Relaxed structures: YSc5WO12

Biaxial strain was applied to YSc5WO12 in the (001) plane. Positive strain is tensile. Indices refer to the conventional cell of the ordered crystal (P1). The atoms and the rest of the lattice relaxed, so that the only stress is the imposed one.

YSc5WO12 (P1), relaxed in r2SCAN:
19
Lattice="-6.0596 0.0009 -0.0008 0.9286 -6.0832 -0.0007 1.0139 1.1167 6.0346" pbc="T T T"
O -4.851 -4.196 0.286
O -0.838 -5.874 0.618
Y -1.185 -3.592 0.805
O -3.084 -2.339 1.066
O -5.417 -0.308 1.801
Sc -3.23 -0.536 2.023
Sc -4.142 -3.607 2.4
O -2.361 -4.576 2.517
O -0.069 -3.092 2.599
O -3.987 -1.855 3.512
O -1.781 -0.393 3.566
Sc 0.032 -1.311 3.656
Sc -0.909 -4.441 4.029
O 1.294 -4.662 4.251
O -1.205 -2.598 4.887
Sc -2.906 -1.367 5.179
O -3.232 0.825 5.448
O 0.793 -0.774 5.663
W -4.091 -4.96 6.026

YSc5WO12 (P1), -2% biaxial strain in the (001) plane, relaxed in r2SCAN:
19
Lattice="-5.9385 0.001 -0.0154 0.9101 -5.9618 0.0076 1.0088 1.0882 6.1486" pbc="T T T"
O -4.77 -4.092 0.262
O -0.826 -5.787 0.659
Y -1.171 -3.525 0.819
O -3.051 -2.31 1.076
O -5.292 -0.272 1.807
Sc -3.148 -0.548 2.08
Sc -4.076 -3.571 2.429
O -2.306 -4.488 2.564
O -0.09 -3.007 2.637
O -3.882 -1.852 3.571
O -1.742 -0.386 3.621
Sc 0.057 -1.258 3.746
Sc -0.892 -4.334 4.078
O 1.266 -4.601 4.356
O -1.145 -2.528 4.989
Sc -2.853 -1.331 5.273
O -3.122 0.821 5.535
O 0.837 -0.792 5.767
W -3.988 -4.867 6.138

YSc5WO12 (P1), -2% biaxial strain in the (001) plane, relaxed in PBEsol:
19
Lattice="-5.9079 0 -0.0144 0.9045 -5.935 0.008 1.0029 1.0829 6.1238" pbc="T T T"
O -4.748 -4.063 0.267
O -0.831 -5.763 0.661
Y -1.166 -3.517 0.815
O -3.031 -2.301 1.071
O -5.266 -0.275 1.81
Sc -3.137 -0.548 2.078
Sc -4.058 -3.554 2.41
O -2.293 -4.468 2.553
O -0.095 -2.988 2.626
O -3.861 -1.852 3.556
O -1.739 -0.386 3.609
Sc 0.057 -1.255 3.738
Sc -0.883 -4.313 4.057
O 1.258 -4.579 4.332
O -1.142 -2.516 4.97
Sc -2.839 -1.317 5.253
O -3.096 0.819 5.513
O 0.835 -0.799 5.741
W -3.969 -4.847 6.116

YSc5WO12 (P1), -1% biaxial strain in the (001) plane, relaxed in r2SCAN:
19
Lattice="-5.9991 0.001 -0.0084 0.9194 -6.0227 0.0027 1.0116 1.1034 6.0911" pbc="T T T"
O -4.81 -4.143 0.274
O -0.831 -5.831 0.639
Y -1.177 -3.559 0.81
O -3.067 -2.324 1.07
O -5.354 -0.291 1.804
Sc -3.189 -0.541 2.051
Sc -4.108 -3.587 2.414
O -2.334 -4.532 2.539
O -0.079 -3.05 2.617
O -3.935 -1.852 3.54
O -1.762 -0.389 3.593
Sc 0.044 -1.286 3.699
Sc -0.9 -4.387 4.052
O 1.279 -4.629 4.304
O -1.176 -2.563 4.937
Sc -2.882 -1.347 5.227
O -3.177 0.824 5.49
O 0.818 -0.783 5.714
W -4.039 -4.912 6.08

YSc5WO12 (P1), -1% biaxial strain in the (001) plane, relaxed in PBEsol:
19
Lattice="-5.9682 0 -0.0075 0.9137 -5.9955 0.0032 1.0058 1.098 6.0659" pbc="T T T"
O -4.787 -4.115 0.278
O -0.836 -5.806 0.641
Y -1.173 -3.551 0.807
O -3.046 -2.315 1.065
O -5.327 -0.294 1.806
Sc -3.178 -0.541 2.049
Sc -4.09 -3.57 2.395
O -2.321 -4.512 2.529
O -0.084 -3.032 2.606
O -3.914 -1.851 3.525
O -1.758 -0.389 3.58
Sc 0.043 -1.283 3.692
Sc -0.891 -4.366 4.03
O 1.27 -4.607 4.278
O -1.173 -2.55 4.917
Sc -2.868 -1.333 5.206
O -3.151 0.821 5.468
O 0.817 -0.79 5.688
W -4.02 -4.892 6.058

YSc5WO12 (P1), +1% biaxial strain in the (001) plane, relaxed in r2SCAN:
19
Lattice="-6.1203 0.001 0.0084 0.938 -6.1443 -0.0026 1.015 1.1284 5.9776" pbc="T T T"
O -4.893 -4.249 0.3
O -0.849 -5.915 0.595
Y -1.193 -3.627 0.804
O -3.104 -2.355 1.063
O -5.482 -0.323 1.8
Sc -3.272 -0.53 1.994
Sc -4.177 -3.629 2.387
O -2.387 -4.62 2.498
O -0.058 -3.133 2.583
O -4.04 -1.858 3.485
O -1.802 -0.399 3.539
Sc 0.023 -1.335 3.614
Sc -0.919 -4.497 4.011
O 1.31 -4.701 4.197
O -1.234 -2.634 4.839
Sc -2.923 -1.392 5.129
O -3.289 0.823 5.409
O 0.759 -0.764 5.614
W -4.144 -5.011 5.972

YSc5WO12 (P1), +1% biaxial strain in the (001) plane, relaxed in PBEsol:
19
Lattice="-6.0888 0 0.0084 0.9322 -6.1167 -0.0014 1.0098 1.1224 5.9521" pbc="T T T"
O -4.869 -4.221 0.3
O -0.853 -5.891 0.6
Y -1.189 -3.618 0.8
O -3.081 -2.347 1.059
O -5.452 -0.324 1.801
Sc -3.261 -0.529 1.992
Sc -4.156 -3.611 2.369
O -2.373 -4.599 2.488
O -0.061 -3.116 2.573
O -4.02 -1.855 3.469
O -1.798 -0.4 3.523
Sc 0.022 -1.334 3.607
Sc -0.908 -4.476 3.988
O 1.3 -4.681 4.172
O -1.231 -2.621 4.819
Sc -2.909 -1.376 5.109
O -3.262 0.818 5.383
O 0.76 -0.772 5.589
W -4.124 -4.99 5.95

YSc5WO12 (P1), +2% biaxial strain in the (001) plane, relaxed in r2SCAN:
19
Lattice="-6.1809 0.001 0.0207 0.9473 -6.2052 -0.0028 1.013 1.1379 5.9192" pbc="T T T"
O -4.937 -4.304 0.319
O -0.866 -5.954 0.564
Y -1.202 -3.662 0.807
O -3.125 -2.372 1.064
O -5.551 -0.337 1.803
Sc -3.316 -0.525 1.965
Sc -4.214 -3.653 2.375
O -2.412 -4.665 2.482
O -0.049 -3.172 2.572
O -4.094 -1.861 3.463
O -1.824 -0.406 3.512
Sc 0.014 -1.358 3.574
Sc -0.927 -4.555 3.999
O 1.329 -4.745 4.139
O -1.265 -2.672 4.794
Sc -2.933 -1.422 5.077
O -3.349 0.82 5.372
O 0.715 -0.754 5.566
W -4.2 -5.066 5.922

YSc5WO12 (P1), +2% biaxial strain in the (001) plane, relaxed in PBEsol:
19
Lattice="-6.1491 0 0.0217 0.9414 -6.1772 -0.0013 1.0069 1.1314 5.892" pbc="T T T"
O -4.912 -4.276 0.32
O -0.871 -5.928 0.568
Y -1.199 -3.652 0.805
O -3.102 -2.364 1.061
O -5.522 -0.338 1.805
Sc -3.306 -0.524 1.962
Sc -4.193 -3.634 2.359
O -2.399 -4.644 2.474
O -0.051 -3.158 2.562
O -4.074 -1.857 3.446
O -1.82 -0.407 3.493
Sc 0.012 -1.357 3.566
Sc -0.917 -4.535 3.977
O 1.318 -4.726 4.112
O -1.263 -2.658 4.772
Sc -2.919 -1.406 5.055
O -3.322 0.813 5.347
O 0.712 -0.763 5.542
W -4.182 -5.044 5.898

YSc5WO12 (P1), +2% biaxial strain in the (001) plane, other dimensions held, relaxed in r2SCAN:
19
Lattice="-6.1809 0.001 -0.0007 0.9473 -6.2052 -0.0008 1.0342 1.1391 6.0345" pbc="T T T"
O -4.936 -4.305 0.306
O -0.842 -5.968 0.627
Y -1.196 -3.661 0.807
O -3.142 -2.376 1.068
O -5.523 -0.35 1.791
Sc -3.294 -0.537 2.014
Sc -4.211 -3.653 2.41
O -2.409 -4.663 2.513
O -0.052 -3.169 2.605
O -4.071 -1.869 3.517
Sc 0.03 -1.357 3.638
O -1.808 -0.405 3.576
Sc -0.936 -4.541 4.036
O 1.321 -4.722 4.26
O -1.228 -2.664 4.884
Sc -2.925 -1.414 5.168
O -3.336 0.825 5.429
O 0.744 -0.757 5.66
W -4.18 -5.064 6.021

YSc5WO12 (P1), +2% biaxial strain in the (001) plane, other dimensions held, relaxed in PBEsol:
19
Lattice="-6.1491 0 0.0001 0.9414 -6.1772 0 1.0283 1.1334 6.0087" pbc="T T T"
O -4.912 -4.277 0.308
O -0.846 -5.942 0.63
Y -1.192 -3.653 0.804
O -3.119 -2.368 1.064
O -5.493 -0.353 1.791
Sc -3.282 -0.536 2.012
Sc -4.191 -3.633 2.392
O -2.395 -4.642 2.503
O -0.055 -3.153 2.594
O -4.051 -1.865 3.501
Sc 0.028 -1.356 3.632
O -1.804 -0.405 3.56
Sc -0.926 -4.52 4.014
O 1.309 -4.701 4.234
O -1.225 -2.65 4.864
Sc -2.911 -1.399 5.147
O -3.31 0.82 5.403
O 0.742 -0.764 5.635
W -4.16 -5.042 5.998
